Relaxed surfaces of Ca2NCl (R-3m)

Miller indices refer to the conventional cell with roughly a = 3.6 Å, c = 19.6 Å. A slab's termination, or an adsorbate's site, needn't be the most stable one. Unless it was free, the lattice is the bulk crystal's, which may come from another functional.

A (10-14) slab (12 Ca, 6 Cl and 6 N atoms), relaxed in r2SCAN+rVV10:
24
Lattice="3.6335 0 0 0 7.7672 0 0 0 28.7058" pbc="T T F"
Cl 1.817 2.132 7.546
Ca 0 4.504 7.608
N 1.817 5.956 7.907
Ca 0 7.588 7.955
Ca 1.817 6.164 10.221
N 0 0.013 10.375
Cl 0 3.855 10.379
Ca 1.817 1.593 10.564
Ca 0 0.125 12.796
N 1.817 1.707 13.021
Cl 1.817 5.584 13.047
Ca 0 3.295 13.252
Ca 1.817 1.804 15.454
N 0 3.392 15.685
Cl 0 7.282 15.658
Ca 1.817 4.975 15.91
Ca 0 3.506 18.142
Cl 1.817 1.244 18.327
N 1.817 5.087 18.331
Ca 0 6.702 18.485
Ca 1.817 5.279 20.751
N 0 6.911 20.798
Ca 1.817 0.595 21.098
Cl 0 2.967 21.16

A (0001) slab (8 Ca, 4 Cl and 4 N atoms), relaxed in r2SCAN+rVV10:
16
Lattice="3.6335 0 0 0 6.2934 0 0 0 28.0931" pbc="T T F"
Cl 0 0.081 7.682
Ca 1.817 5.328 9.499
Ca 0 2.029 9.606
N 0 4.182 10.735
N 1.817 1.059 10.829
Ca 1.817 3.172 11.975
Ca 0 6.272 12.021
Cl 0 2.108 14.046
Cl 1.817 5.235 14.047
Ca 1.817 1.07 16.072
Ca 0 4.17 16.118
N 0 6.283 17.264
N 1.817 3.16 17.358
Ca 1.817 5.314 18.487
Ca 0 2.015 18.594
Cl 1.817 0.968 20.411

A (10-17) slab (28 Ca, 14 Cl and 14 N atoms), relaxed in r2SCAN+rVV10:
56
Lattice="7.267 0 0 -1.8167 9.8303 0 0 0 29.6665" pbc="T T F"
Cl 0 6.167 7.434
Ca 1.743 4.227 8.388
Ca 5.524 4.229 8.388
N 3.632 2.719 8.743
N 0.002 2.662 8.826
Ca 1.822 1.197 8.879
Ca 5.444 1.207 8.892
Cl 1.839 8.846 9.496
Cl 5.426 8.84 9.492
Ca -0.001 6.719 10.314
Ca 3.635 6.749 10.449
N 1.822 5.143 10.637
N 5.445 5.141 10.637
Ca 3.633 3.56 10.918
Ca 0.001 3.536 10.977
Cl 1.825 1.377 11.726
Cl 5.442 1.382 11.734
Ca 1.81 9.082 12.5
Ca 5.456 9.085 12.494
N -0.001 7.493 12.709
N 3.634 7.489 12.716
Ca 1.803 5.907 12.929
Ca 5.464 5.907 12.934
Cl 3.632 3.75 13.81
Cl 0.001 3.75 13.824
Ca 1.82 1.591 14.64
Ca 5.447 1.59 14.638
N 0 0.003 14.83
N 1.816 9.828 14.837
Ca -0.003 8.239 15.027
Ca 3.637 8.24 15.029
Cl 1.816 6.08 15.842
Cl 5.452 6.08 15.856
Ca 0.014 3.923 16.737
Ca 3.62 3.923 16.732
N 1.818 2.338 16.957
N 5.45 2.341 16.95
Ca 0.006 0.749 17.167
Ca 3.627 0.746 17.173
Cl 3.642 8.448 17.932
Cl -0.008 8.454 17.941
Ca 1.816 6.294 18.69
Ca 5.451 6.27 18.749
N -0.005 4.687 19.03
N 3.639 4.689 19.029
Ca 5.449 3.082 19.217
Ca 1.818 3.112 19.352
Cl -0.022 0.985 20.17
Cl 3.658 0.991 20.175
N 1.815 7.169 20.84
Ca -0.005 8.633 20.787
Ca 3.639 8.624 20.775
N 5.452 7.111 20.924
Ca 0.074 5.603 21.279
Ca 3.56 5.602 21.278
Cl 1.816 3.663 22.233

A (1 0 -1 10) slab (14 Ca, 7 Cl and 7 N atoms), relaxed in r2SCAN+rVV10:
28
Lattice="3.6335 0 0 0 12.359 0 0 0 25.9703" pbc="T T F"
Ca 0 7.385 7.654
Cl 0 11.986 8.003
N 1.817 5.981 8.2
Ca 0 4.485 8.599
Ca 1.817 10.306 9.176
Cl 1.817 2.544 9.622
N 0 8.656 9.629
Ca 1.817 7.195 10.24
Ca 0 0.553 10.761
N 1.817 11.352 11.328
Cl 0 5.191 11.35
Ca 0 9.867 11.8
Ca 1.817 3.195 12.516
N 0 1.677 12.985
Cl 1.817 7.856 12.985
Ca 1.817 0.159 13.454
Ca 0 5.845 14.171
N 1.817 4.361 14.642
Cl 0 10.522 14.62
Ca 0 2.801 15.21
Ca 1.817 8.518 15.73
Cl 1.817 0.809 16.348
N 0 7.057 16.341
Ca 1.817 5.407 16.794
Ca 0 11.227 17.371
N 1.817 9.731 17.77
Cl 0 3.726 17.967
Ca 0 8.328 18.316
